Relaxed structures: Pnma PtGe(101) on Pna21 BeSiN2(010)

3 cells of PtGe(101) on 4 of BeSiN2(010), with [1-1-1] along [001]; the film is strained by +2.0% and −2.4% in the plane and +0.6% along its normal. The learned potential PET-MAD placed the film on the substrate, for up to three pairs of terminations. DFT then relaxed up to 6 Å on each side of the interface, with the rest of the substrate held and the rest of the film rigid, and the same atoms of each slab alone.

The interface (48 Be, 36 Ge, 96 N, 36 Pt and 48 Si atoms), relaxed in r2SCAN+rVV10:
264
Lattice="-9.3444 0 0 -4.6722 -9.9389 0 0 0 43.2" pbc="T T F"
N -8.76 -7.044 7.12
N -4.087 -7.044 7.12
N -8.76 -2.074 7.12
N -4.087 -2.074 7.12
N -11.046 -5.419 7.186
N -6.373 -5.419 7.186
N -6.373 -0.45 7.186
N -1.701 -0.45 7.186
Si -11.831 -6.884 7.348
Si -7.159 -6.884 7.348
Be -9.44 -5.6 7.341
Be -4.768 -5.6 7.341
Si -7.159 -1.914 7.348
Si -2.487 -1.914 7.348
Be -9.44 -0.63 7.341
Be -4.768 -0.63 7.341
Si -11.676 -9.515 8.531
Si -7.004 -9.515 8.531
N -11.097 -7.897 8.508
Be -9.341 -7.897 8.459
N -6.425 -7.897 8.508
Be -4.668 -7.897 8.459
Si -7.004 -4.546 8.531
Si -2.332 -4.546 8.531
Be -9.341 -2.928 8.459
N -6.425 -2.927 8.508
Be -4.668 -2.928 8.459
N -1.753 -2.927 8.508
N -13.422 -9.565 8.56
N -8.75 -9.565 8.56
N -8.75 -4.595 8.56
N -4.078 -4.595 8.56
Be -11.686 -7.034 10.033
N -8.775 -7.034 10.012
Be -7.014 -7.034 10.033
N -4.103 -7.034 10.012
N -11.092 -5.354 9.977
Si -9.341 -5.396 10.002
N -6.42 -5.354 9.977
Si -4.669 -5.396 10.002
N -8.775 -2.065 10.012
Be -7.014 -2.064 10.033
N -4.103 -2.065 10.012
Be -2.342 -2.064 10.033
Si -9.341 -0.427 10.002
N -6.42 -0.384 9.977
Si -4.669 -0.427 10.002
N -1.748 -0.384 9.977
N -13.452 -9.514 11.405
Be -11.679 -9.529 11.417
N -8.78 -9.514 11.405
Be -7.007 -9.529 11.417
Si -9.342 -7.876 11.418
Si -4.669 -7.876 11.418
N -11.09 -7.848 11.436
N -6.418 -7.848 11.436
Be -7.007 -4.559 11.417
Be -2.335 -4.559 11.417
N -8.78 -4.545 11.405
N -4.108 -4.545 11.405
Si -9.342 -2.907 11.418
N -6.418 -2.878 11.436
Si -4.669 -2.907 11.418
N -1.746 -2.878 11.436
N -8.754 -7.06 12.837
N -4.082 -7.06 12.837
N -8.754 -2.091 12.837
N -4.082 -2.091 12.837
Si -11.678 -7.032 12.854
Si -7.005 -7.032 12.854
N -11.116 -5.392 12.872
Be -9.343 -5.38 12.855
N -6.444 -5.392 12.872
Be -4.671 -5.38 12.855
Si -7.006 -2.063 12.854
Si -2.333 -2.063 12.854
Be -9.343 -0.41 12.855
N -6.444 -0.422 12.872
Be -4.671 -0.41 12.855
N -1.772 -0.422 12.872
N -13.426 -9.545 14.305
Si -11.678 -9.517 14.288
N -8.754 -9.545 14.305
Si -7.006 -9.517 14.288
N -11.116 -7.876 14.27
Be -9.343 -7.864 14.287
N -6.444 -7.876 14.27
Be -4.671 -7.864 14.287
N -8.754 -4.576 14.305
N -4.082 -4.576 14.305
Si -7.005 -4.548 14.288
Si -2.333 -4.548 14.288
Be -9.343 -2.895 14.287
N -6.444 -2.907 14.27
Be -4.671 -2.895 14.287
N -1.772 -2.907 14.27
Be -11.679 -7.044 15.724
N -8.78 -7.032 15.741
Be -7.007 -7.044 15.724
N -4.108 -7.032 15.741
N -11.09 -5.363 15.706
Si -9.342 -5.391 15.723
N -6.418 -5.363 15.706
Si -4.669 -5.391 15.723
N -8.78 -2.062 15.741
Be -7.007 -2.075 15.724
N -4.108 -2.062 15.741
Be -2.335 -2.075 15.724
Si -9.342 -0.422 15.723
N -6.418 -0.394 15.706
Si -4.669 -0.422 15.723
N -1.746 -0.394 15.706
N -13.452 -9.517 17.14
N -8.78 -9.517 17.14
N -8.78 -4.547 17.14
N -4.108 -4.547 17.14
Be -11.679 -9.529 17.156
Be -7.007 -9.529 17.156
Si -9.342 -7.876 17.157
Si -4.669 -7.876 17.157
N -11.09 -7.848 17.174
N -6.418 -7.848 17.174
Be -7.007 -4.559 17.156
Be -2.335 -4.559 17.156
Si -9.342 -2.907 17.157
N -6.418 -2.878 17.174
Si -4.669 -2.907 17.157
N -1.746 -2.878 17.174
N -8.758 -7.052 18.585
N -4.083 -7.054 18.584
Si -11.676 -7.028 18.605
Si -7.007 -7.022 18.595
N -11.114 -5.391 18.626
Be -9.345 -5.383 18.613
N -6.448 -5.384 18.622
Be -4.673 -5.38 18.604
N -8.754 -2.093 18.571
Si -7.007 -2.065 18.585
N -4.084 -2.09 18.571
Si -2.337 -2.064 18.581
Be -9.341 -0.409 18.572
N -6.439 -0.423 18.581
Be -4.669 -0.407 18.574
N -1.767 -0.423 18.585
N -13.423 -9.525 19.983
Si -11.673 -9.505 19.978
N -8.753 -9.522 19.983
Si -7.008 -9.497 19.978
N -11.116 -7.861 20.035
N -6.444 -7.856 20.016
Be -4.666 -7.857 20.046
Si -2.336 -4.552 20.044
Si -7.013 -4.545 20.046
Be -9.35 -2.902 20.021
N -6.444 -2.912 19.989
Be -4.68 -2.894 20.027
N -1.774 -2.913 19.981
Be -9.344 -7.853 20.059
N -8.764 -4.588 20.089
N -4.087 -4.588 20.065
Be -7.019 -2.055 21.428
N -8.767 -2.042 21.417
N -4.104 -2.03 21.432
Be -2.354 -2.043 21.402
Si -9.328 -0.414 21.401
N -6.395 -0.398 21.38
Si -4.644 -0.393 21.421
N -1.728 -0.373 21.391
Be -7.02 -7.027 21.509
N -11.105 -5.366 21.506
Si -9.357 -5.379 21.536
N -6.432 -5.362 21.489
Si -4.686 -5.385 21.496
Be -11.69 -7.036 21.577
N -8.785 -7.004 21.606
N -4.086 -7.006 21.587
Be -11.755 -9.439 22.576
Be -7.079 -9.384 22.613
N -13.353 -9.542 22.745
N -1.752 -2.87 22.709
N -8.664 -9.514 22.751
Be -7.057 -4.418 22.839
N -4.095 -4.424 22.839
Be -2.383 -4.374 22.778
N -6.444 -2.874 22.772
N -6.367 -7.906 22.883
N -8.788 -4.444 22.916
Si -9.371 -2.769 22.881
Si -4.717 -2.748 22.904
N -11.057 -8.02 22.994
Si -9.31 -7.967 23.021
Si -4.613 -7.965 22.985
Ge -2.081 -2.075 24.426
Ge -6.72 -7.057 24.537
Ge -6.78 -2.348 24.626
Ge -4.29 -5.03 24.693
Pt -9.043 -1.436 24.819
Ge -11.303 -8.087 24.949
Ge -9.226 -5.032 24.851
Pt -4.429 -1.647 24.99
Pt -8.947 -7.436 25.314
Pt -4.241 -7.444 25.251
Pt -6.723 -4.734 25.379
Pt -2.112 -4.352 25.532
Ge -5.444 -9.547 26.34
Pt -12.358 -9.796 26.744
Pt -4.564 -3.661 27.014
Pt -9.242 -3.376 26.974
Pt -6.378 -7.172 27.061
Pt -11.011 -6.742 27.137
Pt -3.051 -0.072 27.065
Ge -2.321 -2.484 27.255
Ge -5.438 -0.926 27.295
Ge -4.049 -6.017 27.4
Ge -6.979 -4.246 27.829
Ge -8.699 -7.719 27.857
Ge -8.232 -1.709 28.526
Ge -11.498 -8.572 28.728
Ge -9.821 -5.128 28.66
Pt -5.916 -2.497 29.306
Ge -5.279 -7.182 29.4
Ge -3.693 -3.732 29.405
Ge -2.138 -0.409 29.361
Pt -9.202 -9.492 29.538
Pt -7.516 -6.056 29.469
Pt -13.755 -9.525 29.587
Pt -12.15 -6.077 29.611
Pt -10.602 -2.783 29.568
Pt -6.666 -8.484 31.119
Pt -5.109 -5.171 31.119
Pt -3.552 -1.858 31.119
Pt -11.34 -8.485 31.183
Pt -9.783 -5.172 31.183
Pt -8.225 -1.859 31.183
Ge -8.981 -7.533 31.299
Ge -7.423 -4.22 31.299
Ge -5.866 -0.907 31.299
Ge -13.721 -9.445 32.017
Ge -12.164 -6.132 32.017
Ge -10.606 -2.819 32.017
Ge -5.657 -6.943 32.89
Ge -4.1 -3.63 32.89
Ge -2.543 -0.317 32.89
Pt -7.967 -7.925 33.643
Pt -6.409 -4.612 33.643
Pt -4.852 -1.299 33.643
Ge -10.412 -8.857 33.675
Pt -12.753 -7.873 33.704
Ge -8.855 -5.544 33.675
Pt -11.196 -4.56 33.704
Ge -7.298 -2.231 33.675
Pt -9.638 -1.247 33.704
Pt -10.254 -6.944 35.199
Pt -8.696 -3.631 35.199
Pt -7.139 -0.318 35.199
Pt -5.642 -6.947 35.362
Pt -4.085 -3.634 35.362
Pt -2.527 -0.321 35.362
Ge -4.774 -9.329 35.599
Ge -3.217 -6.016 35.599
Ge -1.659 -2.703 35.599
Ge -8.001 -7.891 36.144
Ge -6.444 -4.578 36.144
Ge -4.886 -1.265 36.144

The strained slab of Pnma PtGe(101) alone (36 Ge and 36 Pt atoms), relaxed in r2SCAN+rVV10:
72
Lattice="-9.3444 0 0 -4.6722 -9.9389 0 0 0 25.6" pbc="T T F"
Ge -6.345 -6.694 7.045
Ge -4.788 -3.381 7.045
Ge -3.231 -0.068 7.045
Ge -11.082 -8.563 7.519
Ge -9.525 -5.25 7.519
Ge -7.968 -1.937 7.519
Pt -8.68 -7.621 7.833
Pt -7.122 -4.308 7.833
Pt -5.565 -0.995 7.833
Pt -4.039 -7.619 7.93
Pt -2.482 -4.306 7.93
Pt -0.924 -0.993 7.93
Ge -5.447 -9.009 9.448
Ge -3.89 -5.696 9.447
Ge -2.333 -2.383 9.447
Pt -10.93 -6.683 9.456
Pt -9.372 -3.37 9.456
Pt -7.815 -0.057 9.456
Pt -6.281 -6.637 9.561
Pt -4.724 -3.324 9.561
Pt -3.166 -0.011 9.561
Ge -8.647 -7.607 10.276
Ge -7.09 -4.294 10.276
Ge -5.532 -0.981 10.276
Ge -11.473 -8.438 11.149
Ge -9.916 -5.125 11.149
Ge -8.359 -1.812 11.149
Ge -5.288 -7.042 11.863
Ge -3.731 -3.729 11.863
Ge -2.174 -0.416 11.863
Pt -9.177 -9.393 12.025
Pt -4.465 -9.399 12.014
Pt -7.619 -6.08 12.025
Pt -2.907 -6.086 12.014
Pt -6.062 -2.767 12.025
Pt -1.35 -2.773 12.014
Pt -11.412 -8.441 13.641
Pt -6.738 -8.44 13.577
Pt -9.854 -5.128 13.641
Pt -5.181 -5.127 13.577
Pt -8.297 -1.815 13.641
Pt -3.623 -1.814 13.577
Ge -9.052 -7.489 13.757
Ge -7.495 -4.176 13.757
Ge -5.938 -0.863 13.757
Ge -4.449 -9.401 14.475
Ge -2.891 -6.088 14.475
Ge -1.334 -2.775 14.475
Ge -5.729 -6.899 15.348
Ge -4.172 -3.586 15.348
Ge -2.614 -0.273 15.348
Ge -10.484 -8.813 16.133
Pt -8.039 -7.88 16.101
Ge -8.927 -5.5 16.133
Pt -6.481 -4.567 16.101
Ge -7.369 -2.187 16.133
Pt -4.924 -1.254 16.101
Pt -12.825 -7.829 16.162
Pt -11.267 -4.516 16.162
Pt -9.71 -1.203 16.162
Pt -10.325 -6.899 17.657
Pt -8.768 -3.587 17.657
Pt -7.211 -0.274 17.657
Pt -5.714 -6.903 17.82
Pt -4.156 -3.59 17.82
Pt -2.599 -0.277 17.82
Ge -4.846 -9.285 18.058
Ge -3.289 -5.972 18.058
Ge -1.731 -2.659 18.058
Ge -8.073 -7.847 18.602
Ge -6.515 -4.534 18.602
Ge -4.958 -1.221 18.602

The interface (48 Be, 36 Ge, 96 N, 36 Pt and 48 Si atoms), relaxed in r2SCAN+rVV10:
264
Lattice="-9.3444 0 0 -4.6722 -9.9389 0 0 0 43.2" pbc="T T F"
N -8.76 -7.044 7.231
N -4.087 -7.044 7.231
N -8.76 -2.074 7.231
N -4.087 -2.074 7.231
N -11.046 -5.419 7.297
N -6.373 -5.419 7.297
N -6.373 -0.45 7.297
N -1.701 -0.45 7.297
Si -11.831 -6.884 7.46
Si -7.159 -6.884 7.46
Be -9.44 -5.6 7.453
Be -4.768 -5.6 7.453
Si -7.159 -1.914 7.46
Si -2.487 -1.914 7.46
Be -9.44 -0.63 7.453
Be -4.768 -0.63 7.453
Si -11.676 -9.515 8.643
Si -7.004 -9.515 8.643
N -11.097 -7.897 8.62
Be -9.341 -7.897 8.571
N -6.425 -7.897 8.62
Be -4.668 -7.897 8.571
Si -7.004 -4.546 8.643
Si -2.332 -4.546 8.643
Be -9.341 -2.928 8.571
N -6.425 -2.927 8.62
Be -4.668 -2.928 8.571
N -1.753 -2.927 8.62
N -13.422 -9.565 8.671
N -8.75 -9.565 8.671
N -8.75 -4.595 8.671
N -4.078 -4.595 8.671
Be -11.686 -7.034 10.145
N -8.775 -7.034 10.123
Be -7.014 -7.034 10.145
N -4.103 -7.034 10.123
N -11.092 -5.354 10.088
Si -9.341 -5.396 10.114
N -6.42 -5.354 10.088
Si -4.669 -5.396 10.114
N -8.775 -2.065 10.123
Be -7.014 -2.064 10.145
N -4.103 -2.065 10.123
Be -2.342 -2.064 10.145
Si -9.341 -0.427 10.114
N -6.42 -0.384 10.088
Si -4.669 -0.427 10.114
N -1.748 -0.384 10.088
N -13.452 -9.514 11.516
Be -11.679 -9.529 11.529
N -8.78 -9.514 11.516
Be -7.007 -9.529 11.529
Si -9.342 -7.876 11.53
Si -4.669 -7.876 11.53
N -11.09 -7.848 11.547
N -6.418 -7.848 11.547
Be -7.007 -4.559 11.529
Be -2.335 -4.559 11.529
N -8.78 -4.545 11.516
N -4.108 -4.545 11.516
Si -9.342 -2.907 11.53
N -6.418 -2.878 11.547
Si -4.669 -2.907 11.53
N -1.746 -2.878 11.547
N -8.754 -7.06 12.948
N -4.082 -7.06 12.948
N -8.754 -2.091 12.948
N -4.082 -2.091 12.948
Si -11.678 -7.032 12.965
Si -7.005 -7.032 12.965
N -11.116 -5.392 12.983
Be -9.343 -5.38 12.966
N -6.444 -5.392 12.983
Be -4.671 -5.38 12.966
Si -7.006 -2.063 12.965
Si -2.333 -2.063 12.965
Be -9.343 -0.41 12.966
N -6.444 -0.422 12.983
Be -4.671 -0.41 12.966
N -1.772 -0.422 12.983
N -13.426 -9.545 14.417
Si -11.678 -9.517 14.399
N -8.754 -9.545 14.417
Si -7.006 -9.517 14.399
N -11.116 -7.876 14.382
Be -9.343 -7.864 14.398
N -6.444 -7.876 14.382
Be -4.671 -7.864 14.398
N -8.754 -4.576 14.417
N -4.082 -4.576 14.417
Si -7.005 -4.548 14.399
Si -2.333 -4.548 14.399
Be -9.343 -2.895 14.398
N -6.444 -2.907 14.382
Be -4.671 -2.895 14.398
N -1.772 -2.907 14.382
Be -11.679 -7.044 15.836
Be -7.007 -7.044 15.836
N -11.09 -5.363 15.818
Si -9.342 -5.391 15.835
N -6.418 -5.363 15.818
Si -4.669 -5.391 15.835
Be -7.007 -2.075 15.836
Be -2.335 -2.075 15.836
Si -9.342 -0.422 15.835
N -6.418 -0.394 15.818
Si -4.669 -0.422 15.835
N -1.746 -0.394 15.818
N -8.78 -7.032 15.853
N -4.108 -7.032 15.853
N -8.78 -2.062 15.853
N -4.108 -2.062 15.853
N -13.452 -9.517 17.251
Be -11.679 -9.529 17.268
N -8.78 -9.517 17.251
Be -7.007 -9.529 17.268
Si -9.342 -7.876 17.269
Si -4.669 -7.876 17.269
N -11.09 -7.848 17.286
N -6.418 -7.848 17.286
Be -7.007 -4.559 17.268
Be -2.335 -4.559 17.268
N -8.78 -4.547 17.251
N -4.108 -4.547 17.251
Si -9.342 -2.907 17.269
N -6.418 -2.878 17.286
Si -4.669 -2.907 17.269
N -1.746 -2.878 17.286
N -8.754 -7.058 18.691
N -4.083 -7.062 18.696
Si -11.679 -7.028 18.709
Si -7.003 -7.035 18.713
N -11.113 -5.391 18.718
Be -9.343 -5.382 18.701
N -6.441 -5.396 18.714
Be -4.668 -5.388 18.712
N -8.757 -2.086 18.684
Si -7.009 -2.063 18.696
N -4.081 -2.091 18.684
Si -2.332 -2.069 18.711
Be -9.345 -0.408 18.697
N -6.443 -0.421 18.706
Be -4.667 -0.411 18.688
N -1.768 -0.425 18.716
N -13.428 -9.525 20.139
Si -11.68 -9.5 20.104
N -8.753 -9.529 20.116
Si -7.002 -9.512 20.121
N -11.115 -7.864 20.133
Be -9.345 -7.858 20.14
N -6.441 -7.871 20.137
N -8.754 -4.582 20.141
Si -7 -4.552 20.123
Si -2.341 -4.553 20.132
Be -9.353 -2.9 20.135
N -6.443 -2.91 20.098
Be -4.665 -2.915 20.13
N -1.771 -2.915 20.124
Be -4.674 -7.853 20.171
N -4.086 -4.604 20.155
Be -7.028 -2.05 21.535
N -4.084 -2.046 21.541
Si -9.341 -0.42 21.548
N -6.412 -0.384 21.522
Si -4.665 -0.433 21.517
N -8.766 -7.004 21.643
N -11.09 -5.379 21.566
Si -9.346 -5.369 21.572
N -6.411 -5.367 21.558
Si -4.662 -5.373 21.635
Be -2.347 -2.078 21.642
N -8.785 -2.042 21.557
N -1.737 -0.397 21.55
Be -11.688 -7.023 21.661
Be -6.98 -7.033 21.666
N -4.106 -7.028 21.69
Be -11.73 -9.388 22.759
Be -7.051 -9.405 22.802
Be -7.019 -4.379 22.773
Be -2.443 -4.414 22.803
N -13.375 -9.554 22.947
N -8.709 -9.549 22.885
N -8.68 -4.417 22.883
N -4.078 -4.445 22.947
N -6.404 -2.863 22.865
Si -9.303 -7.913 23.03
N -1.735 -2.98 23.019
Si -9.406 -2.774 23.036
Si -4.665 -2.833 22.988
N -11.053 -7.907 23.063
N -6.403 -7.913 23.078
Si -4.666 -7.911 23.127
Ge -6.838 -2.208 24.636
Ge -8.704 -5.151 24.721
Pt -4.603 -1.08 24.742
Pt -9.008 -1.048 24.779
Pt -12.334 -7.521 24.909
Pt -7.794 -7.439 24.898
Pt -10.902 -4.109 25.144
Pt -6.427 -4.572 25.289
Ge -10.003 -8.621 25.432
Ge -6.717 -9.913 25.578
Ge -5.15 -6.584 25.782
Ge -3.703 -3.085 25.838
Ge -13.335 -9.095 26.591
Ge -10.098 -2.295 26.638
Ge -11.808 -5.713 26.663
Ge -8.558 -7.017 27.328
Ge -5.444 -0.52 27.328
Pt -6.298 -8.118 27.381
Ge -7.079 -3.718 27.442
Pt -4.704 -4.664 27.525
Pt -3.091 -1.271 27.496
Pt -10.969 -7.951 27.57
Pt -9.435 -4.674 27.588
Pt -7.818 -1.355 27.584
Pt -8.669 -8.954 29.107
Pt -13.316 -8.906 29.11
Pt -7.116 -5.677 29.107
Pt -10.203 -2.304 29.143
Pt -5.518 -2.346 29.137
Pt -11.806 -5.62 29.152
Ge -6.332 -9.877 29.299
Ge -4.825 -6.597 29.274
Ge -3.216 -3.255 29.27
Ge -10.986 -7.976 29.998
Ge -9.429 -4.663 29.998
Ge -7.871 -1.35 29.998
Ge -8.142 -7.192 30.847
Ge -6.584 -3.879 30.847
Ge -5.027 -0.566 30.847
Ge -4.945 -8.568 31.591
Ge -3.388 -5.255 31.591
Ge -1.83 -1.942 31.591
Pt -11.993 -9.524 31.699
Pt -7.315 -9.533 31.699
Pt -10.436 -6.212 31.699
Pt -5.757 -6.22 31.699
Pt -8.879 -2.899 31.699
Pt -4.2 -2.907 31.699
Pt -8.173 -7.173 33.285
Pt -3.471 -7.147 33.33
Pt -6.616 -3.861 33.285
Pt -1.913 -3.834 33.33
Pt -5.058 -0.547 33.285
Pt -0.356 -0.521 33.33
Ge -10.483 -8.136 33.488
Ge -8.926 -4.823 33.488
Ge -7.369 -1.51 33.488
Ge -7.253 -9.523 34.203
Ge -5.696 -6.21 34.203
Ge -4.138 -2.897 34.203
Ge -4.397 -8.716 35.283
Ge -2.84 -5.403 35.283
Ge -1.282 -2.09 35.283
Pt -11.295 -7.803 35.731
Pt -6.688 -7.761 35.731
Pt -9.738 -4.49 35.731
Pt -5.13 -4.448 35.731
Pt -8.18 -1.177 35.731
Pt -3.573 -1.135 35.731
Ge -9 -6.852 35.974
Ge -7.443 -3.539 35.974
Ge -5.886 -0.227 35.974

The strained slab of Pnma PtGe(101) alone (36 Ge and 36 Pt atoms), relaxed in r2SCAN+rVV10:
72
Lattice="-9.3444 0 0 -4.6722 -9.9389 0 0 0 25.6" pbc="T T F"
Ge -10.005 -8.387 7.227
Ge -8.447 -5.074 7.228
Ge -6.891 -1.76 7.226
Pt -12.29 -7.46 7.504
Pt -7.741 -7.427 7.47
Pt -10.732 -4.146 7.505
Pt -6.183 -4.112 7.47
Pt -9.175 -0.833 7.503
Pt -4.627 -0.801 7.47
Ge -6.799 -9.82 7.99
Ge -5.242 -6.507 7.99
Ge -3.684 -3.194 7.991
Ge -13.326 -8.992 9.025
Ge -11.768 -5.679 9.024
Ge -10.21 -2.365 9.025
Ge -8.534 -7.063 9.728
Ge -6.976 -3.75 9.728
Ge -5.419 -0.437 9.728
Pt -10.822 -8.027 9.947
Pt -6.223 -8.032 9.893
Pt -9.264 -4.714 9.947
Pt -4.666 -4.719 9.893
Pt -7.708 -1.401 9.947
Pt -3.108 -1.406 9.893
Pt -13.254 -8.989 11.522
Pt -8.594 -9.007 11.544
Pt -11.697 -5.676 11.521
Pt -7.037 -5.694 11.544
Pt -10.139 -2.363 11.522
Pt -5.479 -2.381 11.544
Ge -4.73 -6.633 11.629
Ge -3.172 -3.32 11.629
Ge -1.615 -0.007 11.629
Ge -10.909 -8.017 12.374
Ge -9.352 -4.704 12.374
Ge -7.794 -1.391 12.374
Ge -8.065 -7.233 13.223
Ge -6.507 -3.92 13.223
Ge -4.95 -0.607 13.223
Ge -4.868 -8.61 13.967
Ge -3.311 -5.296 13.967
Ge -1.753 -1.984 13.967
Pt -11.916 -9.566 14.075
Pt -7.238 -9.574 14.075
Pt -10.359 -6.253 14.075
Pt -5.68 -6.261 14.075
Pt -8.802 -2.94 14.075
Pt -4.123 -2.948 14.075
Pt -8.096 -7.215 15.661
Pt -3.394 -7.188 15.706
Pt -6.539 -3.902 15.661
Pt -1.836 -3.875 15.706
Pt -4.981 -0.589 15.661
Pt -0.279 -0.562 15.706
Ge -10.406 -8.177 15.864
Ge -8.849 -4.864 15.864
Ge -7.292 -1.551 15.864
Ge -7.176 -9.564 16.579
Ge -5.619 -6.251 16.579
Ge -4.061 -2.938 16.579
Ge -4.32 -8.758 17.659
Ge -2.763 -5.444 17.659
Ge -1.205 -2.131 17.659
Pt -11.218 -7.844 18.107
Pt -6.611 -7.802 18.107
Pt -9.661 -4.531 18.107
Pt -5.053 -4.489 18.107
Pt -8.103 -1.218 18.107
Pt -3.496 -1.176 18.107
Ge -8.923 -6.894 18.35
Ge -7.366 -3.581 18.35
Ge -5.809 -0.268 18.35
